Relaxed structures: R-3m KLaTe2(10-14) on I-42m Cu2ZnGeSe4(101)

3 cells of KLaTe2(10-14) on 4 of Cu2ZnGeSe4(101), with [12-3-1] along [010]; the film is strained by +4.3% and −3.1% in the plane and −0.1% along its normal. The learned potential PET-MAD placed the film on the substrate, for up to three pairs of terminations. DFT then relaxed up to 6 Å on each side of the interface, with the rest of the substrate held and the rest of the film rigid, and the same atoms of each slab alone.

The interface (40 Cu, 20 Ge, 18 K, 18 La, 80 Se, 36 Te and 20 Zn atoms), relaxed in r2SCAN+rVV10:
232
Lattice="11.123 0 0 5.5615 12.4476 0 0 0 57.6" pbc="T T F"
Se 6.729 5.478 7.154
Se 12.291 5.478 7.154
Se 9.51 11.702 7.154
Se 15.072 11.702 7.154
Se 4.241 3.115 8.159
Se 9.803 3.115 8.159
Se 7.022 9.339 8.159
Se 12.583 9.339 8.159
Ge 3.187 1.028 8.274
Ge 8.749 1.028 8.274
Ge 5.968 7.252 8.274
Ge 11.53 7.252 8.274
Cu 2.768 4.892 8.877
Cu 8.33 4.892 8.877
Cu 5.549 11.116 8.877
Cu 11.111 11.116 8.877
Se 1.307 0.586 9.606
Se 6.868 0.586 9.606
Se 4.087 6.81 9.606
Se 9.649 6.81 9.606
Zn 5.557 2.623 10.183
Zn 11.119 2.623 10.183
Zn 8.338 8.846 10.183
Zn 13.9 8.846 10.183
Se 7.015 4.463 10.844
Se 12.577 4.463 10.844
Se 9.796 10.687 10.844
Se 15.358 10.687 10.844
Cu 2.766 0.043 11.441
Cu 8.327 0.043 11.441
Cu 5.547 6.267 11.441
Cu 11.108 6.267 11.441
Se 4.156 1.877 12.107
Se 9.718 1.877 12.107
Se 6.937 8.101 12.107
Se 12.499 8.101 12.107
Ge 2.781 3.751 12.705
Ge 8.342 3.751 12.705
Ge 5.562 9.975 12.705
Ge 11.123 9.975 12.705
Se 4.144 5.648 13.282
Se 9.706 5.648 13.282
Se 6.925 11.871 13.282
Se 12.486 11.871 13.282
Cu 5.561 1.26 13.949
Cu 11.123 1.26 13.949
Cu 8.342 7.484 13.949
Cu 13.904 7.484 13.949
Se 1.417 3.072 14.568
Se 6.979 3.072 14.568
Se 4.198 9.296 14.568
Se 9.76 9.296 14.568
Zn 5.561 4.993 15.193
Zn 11.123 4.993 15.193
Zn 8.342 11.217 15.193
Zn 13.904 11.217 15.193
Se 4.198 0.69 15.818
Se 9.759 0.69 15.818
Se 6.979 6.914 15.818
Se 12.54 6.914 15.818
Cu 2.781 2.502 16.437
Cu 8.342 2.502 16.437
Cu 5.561 8.726 16.437
Cu 11.123 8.726 16.437
Se 4.144 4.339 17.104
Se 9.706 4.339 17.104
Se 6.925 10.562 17.104
Se 12.486 10.562 17.104
Ge 5.561 0.012 17.68
Ge 11.123 0.012 17.68
Ge 8.342 6.236 17.68
Ge 13.904 6.236 17.68
Se 1.364 1.909 18.257
Se 6.925 1.909 18.257
Se 4.144 8.132 18.257
Se 9.706 8.132 18.257
Cu 5.561 3.745 18.924
Cu 11.123 3.745 18.924
Cu 8.342 9.969 18.924
Cu 13.904 9.969 18.924
Se 6.979 5.557 19.543
Se 12.54 5.557 19.543
Se 9.76 11.781 19.543
Se 15.321 11.781 19.543
Zn 2.781 1.254 20.168
Zn 8.342 1.254 20.168
Zn 5.561 7.478 20.168
Zn 11.123 7.478 20.168
Se 4.198 3.175 20.793
Se 9.759 3.175 20.793
Se 6.979 9.399 20.793
Se 12.54 9.399 20.793
Cu 2.781 4.987 21.412
Cu 8.342 4.987 21.412
Cu 5.562 11.211 21.412
Cu 11.123 11.211 21.412
Se 1.363 0.6 22.079
Se 6.925 0.6 22.079
Se 4.144 6.824 22.079
Se 9.706 6.824 22.079
Ge 5.561 2.497 22.656
Ge 11.123 2.497 22.656
Ge 8.342 8.72 22.656
Ge 13.904 8.72 22.656
Se 6.925 4.393 23.233
Se 12.486 4.393 23.233
Se 9.706 10.617 23.233
Se 15.267 10.617 23.233
Cu 2.781 0.006 23.9
Cu 8.342 0.006 23.9
Cu 5.561 6.23 23.9
Cu 11.123 6.23 23.9
Se 4.198 1.818 24.519
Se 9.759 1.818 24.519
Se 6.979 8.042 24.519
Se 12.54 8.042 24.519
Zn 2.781 3.739 25.144
Zn 8.342 3.739 25.144
Zn 5.561 9.963 25.144
Zn 11.123 9.963 25.144
Se 4.198 5.66 25.769
Se 9.759 5.66 25.769
Se 6.979 11.884 25.769
Se 12.54 11.884 25.769
Cu 5.516 1.2 26.411
Cu 11.123 1.24 26.393
Cu 8.336 7.464 26.418
Cu 13.901 7.475 26.399
Se 6.919 3.05 26.986
Se 15.25 9.338 27.037
Se 1.398 3.057 27.061
Se 9.733 9.295 27.058
Ge 5.573 4.919 27.594
Ge 11.173 4.947 27.601
Ge 8.367 11.182 27.637
Ge 13.848 11.179 27.655
Se 6.751 6.97 28.133
Se 4.092 0.668 28.234
Se 9.625 0.677 28.158
Se 12.442 6.899 28.192
Cu 8.36 2.612 28.801
Cu 2.671 2.45 29.021
Cu 11.078 8.702 28.977
Cu 5.431 8.85 28.954
Zn 0.399 0.25 29.54
Se 4.216 4.282 29.494
Se 9.702 4.431 29.481
Zn 8.655 6.611 29.48
Se 12.468 10.558 29.544
Se 7.017 10.523 29.557
Zn 3.183 6.489 29.66
Zn 5.493 0.091 30.183
Se 7.115 1.806 30.621
Se 1.32 1.889 30.893
Se 4.285 8.12 30.862
Se 9.773 8.117 30.87
Cu 5.736 3.609 31.178
Cu 10.592 3.267 31.286
Cu 13.881 9.822 31.265
Cu 8.401 10.03 31.476
Te 9.663 12.217 32.422
K 5.974 11.899 33.225
La 6.835 1.407 33.444
K 2.408 3.41 33.439
La 10.796 9.399 33.433
Te 5.77 4.469 33.522
La 8.792 5.746 33.465
Te 9.815 2.685 33.622
Te 13.725 10.835 33.596
Te 11.96 6.45 33.705
Te 7.577 8.752 33.669
K 4.241 7.578 33.811
Te 6.971 1.342 36.72
Te 8.834 5.554 36.685
Te 10.751 9.638 36.673
K 3.528 0.34 36.833
La 9.995 2.524 36.854
K 5.398 4.555 36.921
La 11.898 6.609 36.876
La 13.756 10.79 36.852
Te 5.639 11.972 36.942
Te 1.941 3.566 36.973
K 7.266 8.763 36.974
Te 3.795 7.777 37.072
Te 10.066 2.475 40.104
Te 11.919 6.625 40.104
Te 13.773 10.774 40.104
K 6.614 1.534 40.228
La 1.976 3.603 40.228
K 8.467 5.683 40.228
La 3.83 7.752 40.228
K 10.321 9.832 40.228
La 5.684 11.902 40.228
Te 3.156 0.588 40.354
Te 5.01 4.737 40.354
Te 6.864 8.886 40.354
Te 2.023 3.586 43.476
Te 3.877 7.735 43.476
Te 5.731 11.884 43.476
La 3.203 0.565 43.6
K 9.694 2.644 43.6
La 5.056 4.714 43.6
K 11.548 6.794 43.6
La 6.91 8.863 43.6
K 13.402 10.943 43.6
Te 6.236 1.698 43.726
Te 8.09 5.847 43.726
Te 9.944 9.997 43.726
Te 3.269 0.538 46.852
Te 5.123 4.687 46.852
Te 6.977 8.836 46.852
La 6.283 1.679 46.97
Te 9.332 2.808 46.979
K 1.675 3.743 46.975
La 8.136 5.828 46.97
Te 11.185 6.957 46.979
K 3.529 7.892 46.975
La 9.99 9.978 46.97
Te 13.039 11.106 46.979
K 5.382 12.041 46.975
La 9.491 2.739 50.103
La 11.345 6.888 50.103
La 13.199 11.037 50.103
Te 6.439 1.611 50.208
Te 8.293 5.76 50.208
Te 10.146 9.909 50.208
K 2.887 0.712 50.342
K 4.741 4.861 50.342
K 6.595 9.011 50.342
Te 12.381 3.934 50.473
Te 14.234 8.083 50.473
Te 16.088 12.232 50.473

The strained slab of R-3m KLaTe2(10-14) alone (18 K, 18 La and 36 Te atoms), relaxed in r2SCAN+rVV10:
72
Lattice="11.123 0 0 5.5615 12.4476 0 0 0 30.24" pbc="T T F"
Te 3.928 0.236 6.565
Te 5.785 4.384 6.564
Te 7.639 8.533 6.561
K 2.3 3.451 6.695
K 4.161 7.596 6.706
K 6.003 11.752 6.697
Te 9.874 2.554 6.826
Te 11.726 6.705 6.826
Te 13.58 10.854 6.827
La 6.822 1.432 6.932
La 8.678 5.58 6.932
La 10.528 9.73 6.932
K 3.515 0.416 10.066
Te 6.98 1.356 10.053
La 10.03 2.48 10.064
K 5.366 4.567 10.063
Te 8.836 5.505 10.054
La 11.884 6.628 10.065
K 7.222 8.716 10.061
Te 10.688 9.656 10.054
La 13.736 10.778 10.063
Te 1.918 3.622 10.184
Te 3.771 7.773 10.184
Te 5.625 11.923 10.183
Te 10.075 2.461 13.311
Te 11.929 6.61 13.311
Te 13.783 10.759 13.311
K 6.623 1.52 13.435
La 1.986 3.589 13.435
K 8.477 5.669 13.435
La 3.839 7.738 13.435
K 10.331 9.818 13.435
La 5.693 11.887 13.435
Te 3.166 0.573 13.561
Te 5.02 4.723 13.561
Te 6.873 8.872 13.561
Te 2.033 3.572 16.683
Te 3.886 7.721 16.683
Te 5.74 11.87 16.683
La 3.212 0.55 16.807
K 9.704 2.63 16.807
La 5.066 4.7 16.807
K 11.558 6.779 16.807
La 6.92 8.849 16.807
K 13.411 10.929 16.807
Te 6.246 1.684 16.933
Te 8.1 5.833 16.933
Te 9.954 9.982 16.933
Te 3.279 0.523 20.059
Te 5.133 4.673 20.059
Te 6.986 8.822 20.059
La 6.292 1.665 20.177
Te 9.341 2.794 20.186
K 1.684 3.729 20.182
La 8.146 5.814 20.177
Te 11.195 6.943 20.186
K 3.538 7.878 20.182
La 10 9.963 20.177
Te 13.049 11.092 20.186
K 5.392 12.027 20.182
La 9.501 2.724 23.309
La 11.354 6.874 23.309
La 13.208 11.023 23.309
Te 6.448 1.597 23.414
Te 8.302 5.746 23.414
Te 10.156 9.895 23.414
K 2.897 0.698 23.549
K 4.75 4.847 23.549
K 6.604 8.996 23.549
Te 12.39 3.92 23.679
Te 14.244 8.069 23.679
Te 16.098 12.218 23.679

The interface (40 Cu, 20 Ge, 18 K, 18 La, 80 Se, 36 Te and 20 Zn atoms), relaxed in r2SCAN+rVV10:
232
Lattice="11.123 0 0 5.5615 12.4476 0 0 0 57.6" pbc="T T F"
Se 4.385 4.56 7.131
Se 9.946 4.56 7.131
Se 7.166 10.784 7.131
Se 12.727 10.784 7.131
Cu 2.961 3.06 7.953
Cu 8.523 3.06 7.953
Cu 5.742 9.284 7.953
Cu 11.304 9.284 7.953
Zn 3.206 5.93 8.603
Zn 8.768 5.93 8.603
Zn 5.987 12.154 8.603
Zn 11.548 12.154 8.603
Se 1.289 1.983 9.016
Se 6.85 1.983 9.016
Se 4.07 8.207 9.016
Se 9.631 8.207 9.016
Cu 5.196 3.893 9.28
Cu 10.758 3.893 9.28
Cu 7.977 10.116 9.28
Cu 13.538 10.116 9.28
Se 6.825 5.602 10.085
Se 12.386 5.602 10.085
Se 9.605 11.826 10.085
Se 15.167 11.826 10.085
Ge 2.793 1.331 10.766
Ge 8.355 1.331 10.766
Ge 5.574 7.555 10.766
Ge 11.136 7.555 10.766
Se 4.142 3.213 11.337
Se 9.703 3.213 11.337
Se 6.923 9.437 11.337
Se 12.484 9.437 11.337
Cu 2.714 5.056 11.907
Cu 8.275 5.056 11.907
Cu 5.494 11.279 11.907
Cu 11.056 11.279 11.907
Se 1.417 0.587 12.593
Se 6.979 0.587 12.593
Se 4.198 6.811 12.593
Se 9.76 6.811 12.593
Zn 5.561 2.508 13.218
Zn 11.123 2.508 13.218
Zn 8.342 8.732 13.218
Zn 13.904 8.732 13.218
Se 6.979 4.429 13.842
Se 12.54 4.429 13.842
Se 9.759 10.653 13.842
Se 15.321 10.653 13.842
Cu 2.781 0.018 14.461
Cu 8.342 0.018 14.461
Cu 5.561 6.241 14.461
Cu 11.123 6.241 14.461
Se 4.144 1.854 15.129
Se 9.706 1.854 15.129
Se 6.925 8.078 15.129
Se 12.486 8.078 15.129
Ge 2.781 3.751 15.705
Ge 8.342 3.751 15.705
Ge 5.562 9.975 15.705
Ge 11.123 9.975 15.705
Se 4.144 5.648 16.282
Se 9.706 5.648 16.282
Se 6.925 11.871 16.282
Se 12.486 11.871 16.282
Cu 5.561 1.26 16.949
Cu 11.123 1.26 16.949
Cu 8.342 7.484 16.949
Cu 13.904 7.484 16.949
Se 1.417 3.072 17.568
Se 6.979 3.072 17.568
Se 4.198 9.296 17.568
Se 9.76 9.296 17.568
Zn 5.561 4.993 18.193
Zn 11.123 4.993 18.193
Zn 8.342 11.217 18.193
Zn 13.904 11.217 18.193
Se 4.198 0.69 18.818
Se 9.759 0.69 18.818
Se 6.979 6.914 18.818
Se 12.54 6.914 18.818
Cu 2.781 2.502 19.437
Cu 8.342 2.502 19.437
Cu 5.561 8.726 19.437
Cu 11.123 8.726 19.437
Se 4.144 4.339 20.104
Se 9.706 4.339 20.104
Se 6.925 10.562 20.104
Se 12.486 10.562 20.104
Ge 5.561 0.012 20.681
Ge 11.123 0.012 20.681
Ge 8.342 6.236 20.681
Ge 13.904 6.236 20.681
Se 1.364 1.909 21.258
Se 6.925 1.909 21.258
Se 4.144 8.132 21.258
Se 9.706 8.132 21.258
Cu 5.561 3.745 21.925
Cu 11.123 3.745 21.925
Cu 8.342 9.969 21.925
Cu 13.904 9.969 21.925
Se 6.979 5.557 22.544
Se 12.54 5.557 22.544
Se 9.76 11.781 22.544
Se 15.321 11.781 22.544
Zn 2.781 1.254 23.169
Zn 8.342 1.254 23.169
Zn 5.561 7.478 23.169
Zn 11.123 7.478 23.169
Se 4.198 3.175 23.794
Se 9.759 3.175 23.794
Se 6.979 9.399 23.794
Se 12.54 9.399 23.794
Cu 2.781 4.987 24.413
Cu 8.342 4.987 24.413
Cu 5.562 11.211 24.413
Cu 11.123 11.211 24.413
Se 1.363 0.6 25.08
Se 6.925 0.6 25.08
Se 4.144 6.824 25.08
Se 9.706 6.824 25.08
Ge 5.561 2.497 25.656
Ge 11.123 2.497 25.656
Ge 8.342 8.72 25.656
Ge 13.904 8.72 25.656
Se 6.922 4.386 26.239
Se 12.479 4.379 26.248
Se 9.676 10.617 26.218
Se 15.264 10.618 26.234
Cu 2.775 0.035 26.942
Cu 5.504 6.203 26.949
Cu 11.149 6.249 26.887
Cu 13.874 12.423 27.078
Se 4.178 1.885 27.515
Se 6.992 8.022 27.485
Se 12.611 8.019 27.531
Se 9.824 1.822 27.554
Zn 8.369 3.733 28.121
Zn 11.028 9.797 28.081
Zn 5.604 9.92 28.135
Zn 2.61 3.713 28.286
Se 9.691 5.71 28.687
Se 12.156 11.928 28.685
Se 4.136 5.572 28.795
Se 6.946 11.85 28.776
Cu 8.49 7.635 29.34
Cu 11.366 1.443 29.392
Cu 5.569 1.471 29.446
Cu 14.038 7.539 29.392
Ge 14.281 11.602 29.556
Se 7.106 3.133 30.145
Se 15.252 9.506 30.095
Se 9.889 9.341 30.156
Se 12.464 3.3 30.348
Ge 5.671 5.024 30.609
Ge 11.075 5.298 30.597
Ge 8.489 11.247 30.561
Se 6.59 7.174 30.719
Se 3.843 0.894 30.932
Se 9.759 0.695 31.048
Se 12.486 7.057 31.1
Te 9.611 5.509 32.926
Te 7.638 10.23 32.977
La 8.279 2.543 33.095
Te 5.321 4.127 33.265
K 11.195 8.997 33.283
La 15.632 11.158 33.332
K 13.078 4.832 33.449
La 6.702 7.088 33.58
Te 11.252 1.672 33.685
Te 3.709 8.088 33.73
Te 12.557 12.134 33.672
K 3.536 0.866 33.886
Te 8.284 2.864 36.485
Te 15.804 11.157 36.67
K 10.067 5.974 36.761
Te 6.645 7.014 36.784
K 8.158 10.279 36.828
La 12.778 12.275 36.827
La 5.375 4.027 36.899
La 14.65 8.166 36.858
K 11.738 1.922 36.973
Te 2.358 5.104 36.968
Te 11.58 9.231 36.956
Te 4.186 1.041 37.067
Te 5.326 3.97 40.094
Te 14.595 8.119 40.094
Te 12.742 12.268 40.094
La 4.147 0.949 40.218
K 8.778 3.028 40.218
La 2.293 5.098 40.218
K 6.924 7.178 40.218
La 11.562 9.247 40.218
K 5.071 11.327 40.218
Te 1.113 2.082 40.344
Te 10.382 6.231 40.344
Te 8.528 10.38 40.344
Te 4.1 0.931 43.466
Te 13.369 5.08 43.466
Te 11.515 9.23 43.466
La 1.066 2.059 43.59
K 5.698 4.139 43.59
La 10.335 6.208 43.59
K 3.844 8.288 43.59
La 8.482 10.358 43.59
K 13.113 12.437 43.59
Te 9.155 3.193 43.716
Te 7.301 7.342 43.716
Te 5.448 11.491 43.716
Te 1 2.032 46.842
Te 10.269 6.181 46.842
Te 8.415 10.331 46.842
Te 7.914 0.153 46.97
K 4.448 1.089 46.965
La 9.109 3.174 46.96
Te 6.06 4.303 46.97
K 2.594 5.238 46.965
La 7.255 7.323 46.96
Te 4.206 8.452 46.97
K 11.863 9.387 46.965
La 5.402 11.472 46.96
La 7.755 0.084 50.093
La 5.901 4.233 50.093
La 4.047 8.382 50.093
Te 8.953 3.105 50.198
Te 7.099 7.255 50.198
Te 5.245 11.404 50.198
K 1.382 2.207 50.332
K 10.651 6.356 50.332
K 8.797 10.505 50.332
Te 4.865 1.279 50.463
Te 3.011 5.428 50.463
Te 12.28 9.578 50.463
